Relaxed crystal structures

Li8Ti4O11 (P1), relaxed in r2SCAN:
{"group": "P1", "cell": {"a": 5.023, "b": 5.097, "c": 8.779, "alpha": 73.64, "beta": 83.69, "gamma": 80.6}, "sites": [["Li", "1a", 0, 0, 0], ["Li", "1a", -0.0002, 0.706, 0.3172], ["Li", "1a", 0.254, 0.4495, 0.08], ["Li", "1a", 0.4837, 0.8724, 0.1485], ["Li", "1a", 0.4964, 0.5339, 0.4858], ["Li", "1a", 0.5379, 0.1962, 0.815], ["Li", "1a", 0.7501, 0.9559, 0.565], ["Li", "1a", 0.9826, 0.4024, 0.628], ["Ti", "1a", 0.2448, 0.8096, 0.7353], ["Ti", "1a", 0.2475, 0.1131, 0.4026], ["Ti", "1a", 0.7437, 0.6215, 0.9001], ["Ti", "1a", 0.749, 0.2882, 0.2317], ["O", "1a", 0.1119, 0.0844, 0.2017], ["O", "1a", 0.1352, 0.7684, 0.5236], ["O", "1a", 0.3463, 0.16, 0.5965], ["O", "1a", 0.376, 0.839, 0.9239], ["O", "1a", 0.3924, 0.467, 0.2761], ["O", "1a", 0.5958, 0.5802, 0.7081], ["O", "1a", 0.6092, 0.9451, 0.3469], ["O", "1a", 0.6559, 0.2631, 0.0224], ["O", "1a", 0.8651, 0.639, 0.0983], ["O", "1a", 0.8823, 0.9722, 0.7831], ["O", "1a", 0.8849, 0.3288, 0.4229]]}

MgTi2O4 (Fd-3m), relaxed in PBEsol:
{"group": "Fd-3m", "origin": 2, "cell": {"a": 8.427}, "sites": [["Mg", "8a", 0.125, 0.125, 0.125], ["Ti", "16d", 0.5, 0.5, 0.5], ["O", "32e", 0.2585, 0.2585, 0.2585]]}
